Relaxed point defects in BiNbK2O6 (R3)

Each is one defect in a periodic cell, named by the atoms that it adds and removes. Nearby atoms may have rearranged, and its site needn't be the most stable one. Unless it was free, the lattice is the bulk crystal's, which may come from another functional.

O in place of one Nb atom (Bi6K12Nb5O37, charge +1, atomic moments summing to 1.7 μB), loosely relaxed in r2SCAN:
60
Lattice="-2.8054 -8.0984 5.9503 -8.4161 1.6197 5.9503 -8.4161 -1.6197 -5.9503" pbc="T T T"
O -10.135 -1.28 -4.07
Bi -8.387 -1.651 -3.023
O -8.36 -4.837 -2.076
O -6.69 -1.275 -1.783
O -12.377 -1.254 -1.741
O -9.568 -0.527 -1.655
O -8.593 -3.408 -1.578
O -9.412 -5.608 -1.532
K -11.183 -3.277 -0.486
K -5.652 -3.342 -0.458
K -2.988 -1.42 0.362
K -14.091 -1.609 0.49
K -11.113 -6.547 0.563
K -8.32 -1.547 0.593
O -16.701 -1.787 1.458
O -15.788 -4.641 1.632
O -9.907 -8.65 1.722
O -8.064 -6.609 1.738
O -12.806 -3.562 1.739
O -12.902 0.442 1.73
O -10.297 -4.443 1.822
O -4.613 -4.423 1.815
O -7.238 -3.588 1.843
O -10.655 -1.767 1.837
O -5.147 -1.801 1.799
O -13.352 -6.682 1.908
Bi -14.149 -4.905 2.708
Bi -8.537 -4.88 2.849
Bi -2.77 -4.793 2.807
Bi -11.153 0.024 2.798
Bi -5.561 -0.036 2.841
Nb -8.373 -8.121 3.083
Nb -11.36 -3.22 3.138
Nb -13.991 -8.129 3.228
Nb -5.652 -3.3 3.198
O -6.705 -8.349 4.06
O -9.004 -6.562 4.103
O -11.763 -1.557 4.132
O -9.504 0.412 4.14
O -14.531 -6.51 4.167
O -3.043 -6.42 4.18
O -6.873 -4.488 4.194
O -12.728 -4.277 4.183
O -9.826 -3.783 4.233
O -6.082 -1.654 4.164
O -4.05 -3.727 4.254
O -15.546 -3.66 4.393
K -8.399 -1.862 5.281
K -16.852 -6.439 5.387
K -11.347 -6.344 5.367
K -5.444 -6.365 5.469
K -8.431 -5.12 6.415
K -14.122 -4.898 6.516
O -9.331 -0.921 7.594
O -10.069 -7.557 7.697
O -12.696 -6.764 7.726
O -10.736 -4.977 7.661
O -7.023 -6.886 7.752
Nb -11.15 -6.447 9.085
O -9.528 -6.884 10.097

O in place of one Nb atom (Bi6K12Nb5O37, charge +3), loosely relaxed in r2SCAN:
60
Lattice="-2.8054 -8.0984 5.9503 -8.4161 1.6197 5.9503 -8.4161 -1.6197 -5.9503" pbc="T T T"
Bi -8.531 -1.399 -2.889
O -8.384 -5.044 -2.026
O -9.137 -3.019 -1.879
O -12.421 -1.079 -1.769
O -9.276 -5.966 -1.634
O -6.816 -1.087 -1.645
K -5.606 -3.23 -0.523
K -11.353 -3.139 -0.423
K -8.44 -1.595 0.539
K -11.201 -6.526 0.619
K -14.193 -1.563 0.593
K -2.821 -1.584 0.588
O -15.757 -4.075 1.399
O -13.694 -6.479 1.668
O -4.438 -4.443 1.734
O -16.818 -3.244 1.706
O -5.184 -1.779 1.738
O -12.989 -9.156 1.814
O -9.95 -8.682 1.782
O -8.054 -6.657 1.755
O -10.254 -4.385 1.838
O -7.144 -3.582 1.77
O -12.848 -3.396 1.863
O -10.657 -1.736 1.922
O -12.956 0.411 1.854
O -7.405 0.408 1.882
Bi -8.446 -4.874 2.79
Bi -2.727 -4.891 2.818
Bi -14.02 -4.799 2.809
Bi -5.606 -0.054 2.839
Bi -11.196 0.038 2.896
Nb -14.141 -8.006 3.088
Nb -5.543 -3.287 3.1
Nb -8.404 -8.112 3.211
Nb -11.218 -3.202 3.263
O -14.748 -6.346 4.032
O -8.89 -6.46 4.147
O -6.694 -4.488 4.084
O -3.763 -3.591 4.077
O -6.795 -8.467 4.21
O -12.483 -8.143 4.168
O -9.632 -3.727 4.231
O -5.865 -1.716 4.21
O -3.028 -6.401 4.262
O -12.549 -4.345 4.25
O -15.559 -3.693 4.343
O -11.617 -1.584 4.271
O -9.626 0.562 4.306
O -6.814 1.045 4.266
K -8.361 -1.612 4.901
K -5.509 -6.511 5.405
K -16.868 -6.644 5.527
K -11.146 -6.329 5.549
K -8.273 -4.885 6.38
K -14.099 -4.931 6.522
O -9.602 -2.208 7.344
O -7.171 -6.881 7.681
O -12.716 -6.736 7.84
O -10.519 -4.99 7.821
Nb -11.177 -6.484 9.204

O in place of one Nb atom (Bi6K12Nb5O37, charge -1), loosely relaxed in r2SCAN:
60
Lattice="-2.8054 -8.0984 5.9503 -8.4161 1.6197 5.9503 -8.4161 -1.6197 -5.9503" pbc="T T T"
O -10.031 -1.228 -4.218
Bi -8.265 -1.826 -3.212
O -8.437 -4.913 -2.098
O -12.28 -1.35 -1.844
O -6.657 -1.296 -1.807
O -9.493 -0.732 -1.78
O -9.491 -5.722 -1.569
O -8.606 -3.55 -1.537
K -11.094 -3.3 -0.493
K -5.725 -3.416 -0.438
K -13.812 -1.57 0.417
K -2.952 -1.429 0.412
K -11.102 -6.472 0.519
K -8.357 -1.522 0.556
O -15.731 -4.875 1.627
O -16.012 -1.711 1.67
O -9.925 -8.401 1.807
O -8.013 -6.498 1.809
O -12.802 -3.588 1.789
O -5.185 -1.809 1.802
O -10.727 -1.717 1.843
O -13.241 -6.675 1.944
O -4.816 -4.547 1.947
O -10.318 -4.409 1.884
O -7.322 -3.472 1.915
Bi -2.867 -4.735 2.735
Bi -14.144 -4.939 2.778
Bi -5.539 -0.014 2.816
Bi -11.188 0.08 2.842
Bi -8.554 -4.817 2.916
Nb -13.878 -8.211 3.111
Nb -8.431 -8.07 3.126
Nb -11.383 -3.172 3.177
Nb -5.722 -3.248 3.249
O -6.695 -8.289 4.086
O -11.835 -1.503 4.139
O -9.485 0.499 4.14
O -14.409 -6.622 4.188
O -9.034 -6.507 4.167
O -3.037 -6.34 4.16
O -12.717 -4.258 4.248
O -4.053 -3.63 4.226
O -6.17 -1.563 4.175
O -6.916 -4.422 4.276
O -9.813 -3.658 4.262
O -15.594 -3.817 4.4
K -11.424 -6.436 5.314
K -16.817 -6.377 5.409
K -5.442 -6.316 5.463
K -8.45 -1.692 5.728
K -8.574 -5.128 6.452
K -14.125 -4.98 6.538
O -10.889 -4.934 7.646
O -10.329 -1.8 7.584
O -15.71 -7.539 7.688
O -10.062 -7.549 7.674
O -6.996 -6.888 7.693
O -12.681 -6.833 7.687
Nb -11.13 -6.401 9.036
O -9.449 -6.744 10.001

O in place of one Nb atom (Bi6K12Nb5O37, charge -3), loosely relaxed in r2SCAN:
60
Lattice="-2.8054 -8.0984 5.9503 -8.4161 1.6197 5.9503 -8.4161 -1.6197 -5.9503" pbc="T T T"
Bi -8.318 -1.793 -3.245
O -8.804 -4.679 -2.048
O -12.256 -1.428 -1.883
O -6.662 -1.33 -1.836
O -9.46 -0.62 -1.812
O -9.133 -3.302 -1.728
O -9.827 -5.532 -1.602
K -11.359 -3.354 -0.374
K -5.657 -3.398 -0.437
K -13.816 -1.512 0.423
K -2.862 -1.427 0.429
K -11.223 -6.523 0.549
K -8.426 -1.586 0.503
O -15.708 -4.931 1.598
O -16.059 -1.627 1.571
O -12.832 -9.226 1.675
O -9.909 -8.367 1.804
O -7.918 -6.521 1.804
O -10.29 -4.454 1.837
O -7.286 -3.482 1.847
O -5.113 -1.798 1.805
O -10.746 -1.711 1.793
O -7.284 0.475 1.773
O -4.793 -4.541 1.942
O -12.851 -3.524 1.915
O -13.305 -6.598 2.008
Bi -2.846 -4.72 2.727
Bi -5.529 -0.01 2.81
Bi -14.22 -4.869 2.906
Bi -8.512 -4.829 2.856
Bi -11.168 0.018 2.862
Nb -13.893 -8.167 3.131
Nb -8.418 -8.097 3.122
Nb -11.332 -3.246 3.218
Nb -5.718 -3.241 3.217
O -6.697 -8.357 4.121
O -8.994 -6.52 4.148
O -3.077 -6.406 4.213
O -6.901 -4.454 4.223
O -9.603 -3.568 4.164
O -11.775 -1.556 4.179
O -6.173 -1.558 4.162
O -9.474 0.444 4.19
O -14.38 -6.749 4.31
O -12.302 -4.472 4.261
O -4.17 -3.683 4.273
O -15.046 -3.935 4.465
K -16.793 -6.133 5.317
K -11.334 -6.577 5.404
K -5.512 -6.288 5.47
K -8.369 -1.724 5.737
K -8.62 -5.058 6.418
K -13.954 -5.012 6.546
O -10.402 -1.978 7.298
O -15.692 -7.547 7.705
O -7.045 -6.824 7.704
O -10.886 -4.98 7.708
O -12.665 -6.864 7.753
Nb -11.136 -6.417 9.122
O -9.402 -6.71 10.023

O in place of one Nb atom (Bi6K12Nb5O37, charge -5), loosely relaxed in r2SCAN:
60
Lattice="-2.8054 -8.0984 5.9503 -8.4161 1.6197 5.9503 -8.4161 -1.6197 -5.9503" pbc="T T T"
Bi -8.294 -1.786 -3.245
O -12.201 -1.442 -1.906
O -6.69 -1.345 -1.873
O -9.468 -0.54 -1.865
O -8.779 -4.582 -1.823
O -9.207 -3.178 -1.702
O -9.877 -5.451 -1.512
K -11.482 -3.414 -0.405
K -5.682 -3.349 -0.413
K -2.879 -1.415 0.401
K -13.755 -1.326 0.414
K -8.611 -1.576 0.521
K -11.282 -6.536 0.579
O -12.802 -9.252 1.642
O -15.979 -1.637 1.602
O -10.273 -4.452 1.745
O -10.99 -1.829 1.71
O -7.212 0.378 1.747
O -9.958 -8.347 1.785
O -7.845 -6.453 1.803
O -5.039 -1.857 1.85
O -13.459 -6.601 1.888
O -15.951 -5.026 1.885
O -13.057 -3.49 1.877
O -7.288 -3.419 1.868
O -4.748 -4.57 1.953
Bi -8.542 -4.792 2.836
Bi -2.776 -4.712 2.764
Bi -5.482 -0.054 2.821
Bi -11.165 0.01 2.934
Bi -14.268 -4.873 2.963
Nb -13.889 -8.154 3.061
Nb -8.39 -8.06 3.071
Nb -11.394 -3.246 3.101
Nb -5.699 -3.289 3.224
O -12.303 -4.71 4.003
O -9.061 -6.464 4.07
O -9.627 -3.528 4.117
O -2.955 -6.338 4.173
O -6.898 -4.477 4.231
O -6.124 -1.6 4.202
O -6.957 -8.362 4.313
O -14.431 -6.777 4.275
O -4.183 -3.759 4.305
O -11.744 -1.813 4.309
O -9.355 0.778 4.354
O -14.966 -3.956 4.604
K -16.808 -6.018 5.264
K -11.274 -6.595 5.362
K -5.42 -6.401 5.352
K -8.34 -1.775 5.84
K -8.527 -5.162 6.384
K -13.864 -5.115 6.587
O -10.386 -1.838 7.422
O -7.001 -6.931 7.633
O -15.662 -7.329 7.664
O -12.443 -7.011 7.692
O -10.822 -4.912 7.653
Nb -11.073 -6.429 9.019
O -9.301 -6.688 9.948

O in place of one Nb atom (Bi6K12Nb5O37, charge +2, atomic moments summing to 0.9 μB), loosely relaxed in r2SCAN:
60
Lattice="-2.8054 -8.0984 5.9503 -8.4161 1.6197 5.9503 -8.4161 -1.6197 -5.9503" pbc="T T T"
Bi -8.535 -1.333 -2.96
O -9.182 -2.957 -2.096
O -12.373 -1.118 -1.843
O -9.279 -6.307 -1.675
O -8.474 -5.175 -1.736
O -6.817 -1.052 -1.646
K -5.616 -3.242 -0.551
K -11.276 -3.148 -0.47
K -8.452 -1.62 0.483
K -11.302 -6.534 0.591
K -14.161 -1.627 0.551
K -2.763 -1.546 0.631
O -15.777 -3.942 1.469
O -13.838 -6.392 1.626
O -12.964 -8.98 1.704
O -4.411 -4.436 1.742
O -5.154 -1.772 1.72
O -9.92 -8.578 1.785
O -7.959 -6.664 1.798
O -10.237 -4.434 1.828
O -7.13 -3.584 1.751
O -12.838 -3.446 1.848
O -16.874 -3.167 1.86
O -10.652 -1.762 1.91
O -12.975 0.338 1.912
O -7.433 0.359 1.886
Bi -8.419 -4.878 2.791
Bi -2.691 -4.888 2.841
Bi -5.604 -0.036 2.812
Bi -14.112 -4.753 2.85
Bi -11.188 0 2.915
Nb -14.139 -7.966 3.024
Nb -5.52 -3.27 3.078
Nb -11.228 -3.233 3.227
Nb -8.379 -8.11 3.251
O -12.465 -8.06 4.096
O -14.67 -6.377 4.077
O -6.699 -4.43 4.091
O -3.772 -3.585 4.086
O -6.77 -8.5 4.24
O -8.83 -6.443 4.187
O -3.118 -6.424 4.232
O -12.568 -4.324 4.25
O -9.636 -3.743 4.211
O -5.886 -1.689 4.178
O -6.794 1.087 4.246
O -11.611 -1.618 4.271
O -9.604 0.519 4.305
O -15.585 -3.826 4.444
K -8.367 -1.647 4.971
K -5.582 -6.465 5.363
K -11.122 -6.328 5.536
K -16.74 -6.727 5.592
K -8.267 -4.778 6.415
K -14.034 -4.914 6.535
O -9.642 -2.154 7.404
O -7.234 -6.827 7.65
O -12.732 -6.774 7.838
O -10.551 -5.006 7.812
Nb -11.183 -6.493 9.193

O in place of one Nb atom (Bi6K12Nb5O37, charge -2, atomic moments summing to 0.9 μB), loosely relaxed in r2SCAN:
60
Lattice="-2.8054 -8.0984 5.9503 -8.4161 1.6197 5.9503 -8.4161 -1.6197 -5.9503" pbc="T T T"
Bi -8.291 -1.774 -3.249
O -8.734 -4.741 -2.19
O -12.247 -1.394 -1.872
O -6.653 -1.323 -1.847
O -9.46 -0.648 -1.815
O -8.982 -3.402 -1.711
O -9.709 -5.608 -1.634
K -5.651 -3.363 -0.412
K -11.296 -3.343 -0.407
K -13.817 -1.496 0.421
K -2.87 -1.432 0.436
K -11.202 -6.507 0.539
K -8.426 -1.568 0.512
O -16.065 -1.623 1.567
O -12.822 -9.232 1.679
O -15.815 -4.911 1.744
O -9.897 -8.36 1.794
O -7.932 -6.5 1.818
O -5.13 -1.802 1.815
O -10.761 -1.727 1.81
O -7.28 0.467 1.775
O -13.332 -6.611 1.947
O -4.814 -4.564 1.948
O -10.307 -4.442 1.859
O -12.875 -3.532 1.884
O -7.304 -3.462 1.883
Bi -2.864 -4.757 2.732
Bi -5.528 -0.01 2.824
Bi -14.205 -4.889 2.885
Bi -8.527 -4.818 2.887
Bi -11.173 0.031 2.861
Nb -13.884 -8.17 3.119
Nb -8.404 -8.082 3.125
Nb -11.354 -3.228 3.205
Nb -5.718 -3.244 3.229
O -6.697 -8.357 4.126
O -8.986 -6.516 4.164
O -3.065 -6.376 4.183
O -12.455 -4.426 4.243
O -4.097 -3.666 4.226
O -9.687 -3.612 4.211
O -11.779 -1.55 4.175
O -6.142 -1.564 4.187
O -9.475 0.467 4.181
O -14.367 -6.692 4.266
O -6.904 -4.423 4.255
O -15.135 -3.884 4.481
K -16.792 -6.186 5.33
K -11.352 -6.531 5.371
K -5.5 -6.315 5.451
K -8.382 -1.748 5.764
K -8.585 -5.08 6.442
K -14.006 -5.022 6.56
O -10.417 -1.961 7.365
O -15.678 -7.526 7.696
O -12.658 -6.878 7.732
O -7.033 -6.848 7.706
O -10.887 -4.983 7.682
Nb -11.122 -6.427 9.097
O -9.409 -6.712 10.02

O in place of one Bi atom (Bi5K12Nb6O37, charge +1, atomic moments summing to 1.7 μB), loosely relaxed in r2SCAN:
60
Lattice="-2.8054 -8.0984 5.9503 -8.4161 1.6197 5.9503 -8.4161 -1.6197 -5.9503" pbc="T T T"
O -8.206 -2.94 -4.143
O -8.428 -1.597 -3.58
Nb -8.477 -4.686 -2.719
O -9.525 -6.063 -1.809
O -12.373 -1.228 -1.829
O -8.705 -3.336 -1.504
O -6.7 -1.085 -1.51
O -9.795 -0.417 -1.514
K -5.614 -3.275 -0.467
K -11.18 -3.18 -0.463
K -11.108 -6.526 0.543
K -14.186 -1.687 0.516
K -8.372 -1.615 0.517
K -2.819 -1.44 0.523
O -15.754 -4.149 1.737
O -12.522 -9.215 1.816
O -10.188 -8.823 1.827
O -8.278 -6.721 1.764
O -13.442 -6.6 1.811
O -4.583 -4.503 1.836
O -10.224 -4.393 1.821
O -7.144 -3.699 1.776
O -12.757 -3.503 1.803
O -5.134 -1.833 1.794
O -10.679 -1.732 1.84
O -13.077 0.314 1.856
Bi -8.479 -4.882 2.836
Bi -14.032 -4.827 2.783
Bi -2.776 -4.826 2.821
Bi -5.583 -0.061 2.794
Bi -11.199 0.025 2.816
Nb -8.495 -8.263 3.237
Nb -13.895 -8.097 3.224
Nb -5.626 -3.3 3.196
Nb -11.244 -3.214 3.215
O -6.735 -8.403 4.099
O -14.613 -6.47 4.066
O -8.921 -6.537 4.13
O -15.193 -3.589 4.099
O -6.139 -1.658 4.141
O -9.54 0.441 4.136
O -3.166 -6.477 4.168
O -6.816 -4.506 4.186
O -12.446 -4.438 4.18
O -9.629 -3.698 4.221
O -3.981 -3.658 4.195
O -11.671 -1.576 4.203
K -16.87 -6.555 5.413
K -5.476 -6.436 5.391
K -8.539 -1.627 5.411
K -11.221 -6.458 5.457
K -14.174 -4.852 6.465
K -8.282 -4.923 6.525
O -10.088 -7.593 7.676
O -6.896 -7.064 7.673
O -12.766 -6.73 7.729
O -10.635 -4.929 7.731
O -10.022 -1.726 7.828
Nb -11.171 -6.457 9.075
O -9.543 -6.91 10.074

O in place of one Bi atom (Bi5K12Nb6O37, charge +3, atomic moments summing to 1.7 μB), loosely relaxed in r2SCAN:
60
Lattice="-2.8054 -8.0984 5.9503 -8.4161 1.6197 5.9503 -8.4161 -1.6197 -5.9503" pbc="T T T"
O -8.478 -3.192 -3.43
O -8.739 -3.167 -2.111
O -12.258 -1.201 -1.848
O -9.623 -6.261 -1.692
O -6.6 -1.165 -1.468
K -5.532 -3.338 -0.458
K -11.281 -3.244 -0.507
K -8.452 -1.52 0.396
K -11.346 -6.396 0.47
K -14.174 -1.682 0.509
K -2.678 -1.489 0.546
O -13.713 -6.526 1.688
O -10.203 -4.364 1.74
O -7.172 -3.508 1.731
O -7.271 0.443 1.73
O -12.559 -8.939 1.756
O -4.681 -4.552 1.803
O -15.841 -4.422 1.802
O -12.815 -3.512 1.778
O -10.75 -1.754 1.757
O -5.023 -1.802 1.785
O -8.097 -6.643 1.925
O -13.153 0.288 1.943
O -10.412 -8.209 2.144
O -11.441 -8.914 2.669
Bi -2.914 -4.984 2.783
Bi -14.019 -4.828 2.825
Bi -8.458 -4.734 2.788
Bi -11.198 -0.017 2.807
Bi -5.542 -0.048 2.784
Nb -14.046 -8.017 3.086
Nb -11.255 -3.209 3.148
Nb -5.611 -3.24 3.131
Nb -16.918 -3.574 3.226
Nb -8.378 -8.291 3.392
O -12.176 -8.158 3.905
O -3.284 -6.589 4.145
O -14.57 -6.502 4.134
O -8.806 -6.458 4.052
O -3.962 -3.687 4.119
O -9.478 0.286 4.106
O -6.628 -8.479 4.21
O -12.428 -4.452 4.159
O -6.858 -4.349 4.159
O -15.243 -3.691 4.193
O -9.67 -3.704 4.192
O -11.671 -1.613 4.164
O -6.022 -1.614 4.163
K -5.598 -6.354 5.33
K -8.44 -1.776 5.395
K -11.099 -6.344 5.458
K -16.872 -6.608 5.589
K -8.33 -4.959 6.47
K -14.119 -4.946 6.451
O -6.965 -6.967 7.627
O -12.749 -6.837 7.699
O -10.67 -5.034 7.729
O -10 -2.025 7.791
Nb -11.157 -6.569 9.095
O -9.484 -6.898 10.073

O in place of one Bi atom (Bi5K12Nb6O37, charge -1), loosely relaxed in r2SCAN:
60
Lattice="-2.8054 -8.0984 5.9503 -8.4161 1.6197 5.9503 -8.4161 -1.6197 -5.9503" pbc="T T T"
O -8.202 -2.921 -4.128
O -8.427 -1.577 -3.563
Nb -8.521 -4.667 -2.689
O -9.528 -6.159 -1.845
O -12.361 -1.192 -1.772
O -8.928 -3.382 -1.52
O -6.54 -1.168 -1.526
K -5.562 -3.323 -0.423
K -11.285 -3.199 -0.429
K -8.376 -1.594 0.367
K -11.102 -6.545 0.546
K -14.23 -1.67 0.523
K -2.786 -1.392 0.503
O -8.276 -6.711 1.705
O -15.771 -4.133 1.673
O -12.514 -9.189 1.823
O -10.169 -8.792 1.843
O -13.438 -6.534 1.833
O -10.26 -4.429 1.844
O -7.188 -3.668 1.815
O -12.789 -3.454 1.832
O -5.078 -1.854 1.813
O -4.62 -4.569 1.866
O -10.63 -1.757 1.855
O -13.041 0.296 1.85
Bi -8.493 -4.956 2.839
Bi -2.782 -4.85 2.824
Bi -14.121 -4.772 2.786
Bi -11.177 0.014 2.799
Bi -5.494 -0.041 2.788
Nb -13.897 -8.037 3.245
Nb -5.641 -3.302 3.2
Nb -11.26 -3.236 3.218
Nb -8.456 -8.252 3.254
O -6.621 -8.339 4.045
O -14.742 -6.42 4.024
O -3.191 -6.524 4.148
O -15.231 -3.535 4.139
O -6.101 -1.644 4.145
O -9.488 0.386 4.106
O -8.852 -6.545 4.214
O -6.837 -4.468 4.211
O -12.494 -4.417 4.191
O -9.662 -3.759 4.237
O -4.003 -3.698 4.213
O -11.648 -1.581 4.21
O -12.582 -8.31 4.424
K -16.902 -6.581 5.444
K -5.479 -6.374 5.407
K -8.542 -1.695 5.394
K -11.16 -6.374 5.45
K -14.214 -4.922 6.443
K -8.249 -4.944 6.555
O -6.865 -7.069 7.626
O -10.036 -7.628 7.672
O -12.721 -6.776 7.691
O -10.623 -4.944 7.72
O -10.077 -1.728 7.825
Nb -11.142 -6.491 9.043
O -9.529 -6.914 10.061

O in place of one Bi atom (Bi5K12Nb6O37, charge -3), loosely relaxed in r2SCAN:
60
Lattice="-2.8054 -8.0984 5.9503 -8.4161 1.6197 5.9503 -8.4161 -1.6197 -5.9503" pbc="T T T"
O -8.42 -1.033 -3.357
O -9.552 -6.285 -1.937
O -12.441 -1.231 -1.763
O -9.01 -3.486 -1.626
O -6.531 -1.049 -1.462
K -11.268 -3.159 -0.471
K -5.562 -3.261 -0.431
K -8.428 -1.709 0.302
K -11.142 -6.419 0.443
K -14.233 -1.652 0.509
K -2.495 -1.26 0.624
O -16.548 -1.893 1.602
O -8.067 -6.612 1.736
O -15.838 -4.583 1.675
O -7.26 0.404 1.695
O -10.223 -4.406 1.801
O -7.176 -3.577 1.811
O -12.8 -3.486 1.799
O -4.976 -1.828 1.829
O -10.674 -1.745 1.832
O -12.474 -8.884 1.935
O -13.318 -6.513 1.95
O -4.662 -4.594 1.897
O -13.104 0.314 1.888
O -10.182 -8.272 2.03
Bi -8.459 -4.888 2.83
Bi -2.798 -4.899 2.822
Bi -14.147 -4.803 2.793
Bi -11.224 0 2.822
Bi -5.517 -0.027 2.778
Nb -16.921 -3.008 3.01
Nb -11.291 -3.251 3.175
Nb -5.619 -3.27 3.189
Nb -8.472 -8.176 3.258
Nb -13.921 -8.036 3.292
O -15.168 -3.453 4.02
O -6.59 -8.324 4.076
O -3.313 -6.588 4.127
O -14.727 -6.431 4.103
O -6.137 -1.614 4.119
O -9.479 0.298 4.072
O -8.804 -6.454 4.229
O -12.447 -4.448 4.185
O -6.844 -4.397 4.222
O -9.668 -3.723 4.191
O -4.032 -3.694 4.233
O -11.712 -1.612 4.186
O -12.785 -8.424 4.621
K -11.188 -6.528 5.37
K -8.481 -1.786 5.431
K -16.924 -6.546 5.49
K -5.54 -6.29 5.46
K -14.126 -4.904 6.387
K -8.426 -5.057 6.517
O -6.892 -7 7.661
O -12.773 -6.828 7.668
O -10.775 -5.023 7.663
O -10.188 -1.852 7.699
Nb -11.197 -6.521 9.014
O -9.549 -6.848 10.011

O in place of one Bi atom (Bi5K12Nb6O37, charge +2, atomic moments summing to 0.8 μB), loosely relaxed in r2SCAN:
60
Lattice="-2.8054 -8.0984 5.9503 -8.4161 1.6197 5.9503 -8.4161 -1.6197 -5.9503" pbc="T T T"
O -8.498 -3.184 -3.504
O -8.698 -3.132 -2.174
O -12.272 -1.201 -1.83
O -9.598 -6.225 -1.716
O -6.612 -1.179 -1.535
K -5.508 -3.314 -0.48
K -11.255 -3.231 -0.505
K -11.329 -6.375 0.442
K -8.385 -1.588 0.417
K -14.198 -1.66 0.54
K -2.708 -1.487 0.551
O -13.699 -6.52 1.694
O -10.177 -4.378 1.728
O -12.585 -8.919 1.768
O -8.11 -6.708 1.782
O -4.681 -4.562 1.79
O -15.817 -4.401 1.776
O -7.183 -3.601 1.765
O -12.793 -3.495 1.753
O -5.072 -1.795 1.775
O -10.707 -1.735 1.763
O -7.309 0.42 1.764
O -13.136 0.323 1.944
O -10.463 -8.133 2.175
O -11.467 -8.886 2.677
Bi -2.919 -4.968 2.785
Bi -8.448 -4.944 2.793
Bi -13.985 -4.807 2.81
Bi -5.565 -0.054 2.803
Bi -11.231 -0.005 2.82
Nb -14.079 -8.004 3.1
Nb -5.652 -3.282 3.121
Nb -11.188 -3.233 3.119
Nb -16.9 -3.552 3.186
Nb -8.391 -8.192 3.428
O -12.219 -8.184 3.937
O -14.596 -6.478 4.12
O -12.392 -4.47 4.134
O -3.947 -3.659 4.098
O -9.492 0.312 4.14
O -6.613 -8.453 4.219
O -3.265 -6.566 4.168
O -6.826 -4.39 4.175
O -9.628 -3.746 4.15
O -15.218 -3.648 4.151
O -11.621 -1.636 4.164
O -6.045 -1.638 4.164
O -8.793 -6.477 4.277
K -5.589 -6.363 5.361
K -8.462 -1.8 5.36
K -11.123 -6.364 5.491
K -16.889 -6.594 5.593
K -14.155 -4.946 6.446
K -8.337 -4.946 6.469
O -6.991 -6.957 7.648
O -12.757 -6.818 7.733
O -10.663 -5.023 7.747
O -9.995 -2.023 7.766
Nb -11.18 -6.564 9.111
O -9.495 -6.905 10.088

O in place of one Bi atom (Bi5K12Nb6O37, charge -2, atomic moments summing to 0.9 μB), loosely relaxed in r2SCAN:
60
Lattice="-2.8054 -8.0984 5.9503 -8.4161 1.6197 5.9503 -8.4161 -1.6197 -5.9503" pbc="T T T"
O -8.417 -1.203 -3.53
O -9.557 -6.236 -1.911
O -12.423 -1.201 -1.755
O -8.958 -3.456 -1.576
O -6.566 -1.069 -1.497
K -11.272 -3.164 -0.471
K -5.586 -3.265 -0.437
K -8.414 -1.66 0.351
K -11.139 -6.42 0.451
K -14.21 -1.643 0.516
K -2.612 -1.324 0.575
O -8.144 -6.636 1.744
O -15.832 -4.517 1.696
O -16.532 -1.812 1.685
O -7.251 0.435 1.708
O -12.451 -8.962 1.829
O -10.238 -4.399 1.808
O -7.182 -3.594 1.808
O -12.804 -3.49 1.8
O -5.011 -1.827 1.828
O -10.688 -1.743 1.821
O -10.192 -8.455 1.915
O -13.355 -6.539 1.921
O -4.653 -4.569 1.886
O -13.087 0.334 1.882
Bi -8.476 -4.885 2.83
Bi -2.799 -4.88 2.822
Bi -14.13 -4.802 2.797
Bi -11.215 0.007 2.81
Bi -5.516 -0.026 2.789
Nb -16.912 -3.024 3.095
Nb -5.631 -3.273 3.195
Nb -11.289 -3.237 3.181
Nb -8.438 -8.177 3.293
Nb -13.923 -8.033 3.286
O -6.612 -8.33 4.093
O -3.284 -6.564 4.136
O -14.693 -6.438 4.116
O -15.181 -3.501 4.068
O -6.125 -1.614 4.134
O -9.492 0.321 4.08
O -8.862 -6.469 4.216
O -12.458 -4.442 4.179
O -6.854 -4.416 4.217
O -9.672 -3.708 4.197
O -4.036 -3.694 4.231
O -11.715 -1.59 4.18
O -12.677 -8.432 4.506
K -11.21 -6.48 5.41
K -5.524 -6.297 5.449
K -8.486 -1.748 5.448
K -16.907 -6.535 5.472
K -14.158 -4.886 6.415
K -8.398 -5.041 6.517
O -6.875 -7.026 7.659
O -12.773 -6.805 7.679
O -10.75 -5.003 7.681
O -10.148 -1.821 7.739
Nb -11.184 -6.505 9.032
O -9.546 -6.856 10.033

K in place of one O atom (Bi6K13Nb6O35, charge +1), loosely relaxed in r2SCAN:
60
Lattice="-2.8054 -8.0984 5.9503 -8.4161 1.6197 5.9503 -8.4161 -1.6197 -5.9503" pbc="T T T"
O -10.182 -1.228 -4.085
Bi -8.3 -1.671 -2.887
O -9.574 -6.123 -1.831
O -8.597 -3.371 -1.664
O -12.448 -1.26 -1.731
O -6.59 -0.911 -1.513
O -9.718 -0.696 -1.532
K -5.724 -3.281 -0.518
K -11.033 -3.164 -0.539
K -11.156 -6.269 0.425
K -13.853 -1.766 0.554
K -2.974 -1.688 0.587
K -8.373 -1.626 0.675
O -16.318 -1.912 1.748
O -15.72 -4.611 1.825
O -10.165 -4.4 1.822
O -4.569 -4.254 1.809
O -12.718 -3.704 1.793
O -7.127 -3.642 1.777
O -10.818 -1.753 1.753
O -5.266 -1.64 1.787
O -8.132 -6.708 1.922
O -13.234 -6.699 1.961
O -13.158 0.425 2.067
Bi -2.848 -4.778 2.849
Bi -11.2 -0.035 2.826
Bi -13.962 -4.985 2.902
Bi -8.427 -4.821 2.879
Bi -5.65 0.117 2.852
Nb -16.743 -3.314 3.049
Nb -13.957 -8.235 3.21
Nb -11.26 -3.24 3.178
Nb -5.644 -3.128 3.191
Nb -8.109 -7.996 3.545
O -9.414 0.31 3.901
O -3.369 -6.485 4.026
O -6.217 -1.501 4.149
O -14.357 -6.583 4.245
O -6.823 -4.283 4.232
O -15.156 -3.768 4.175
O -9.63 -3.6 4.169
O -4.014 -3.52 4.205
O -11.767 -1.573 4.169
O -6.428 -8.303 4.329
O -12.371 -4.395 4.255
O -8.729 -6.34 4.36
K -11.299 -6.568 5.232
K -16.621 -6.424 5.414
K -8.43 -1.774 5.466
K -5.634 -6.143 5.607
K -8.479 1.553 5.931
K -8.576 -4.87 6.532
K -14.047 -4.687 6.51
O -10.128 -7.495 7.543
O -10.997 -4.841 7.501
O -12.941 -6.783 7.584
O -9.958 -1.936 7.725
O -7.145 -6.716 7.81
Nb -11.277 -6.389 8.68
O -9.642 -6.62 9.915
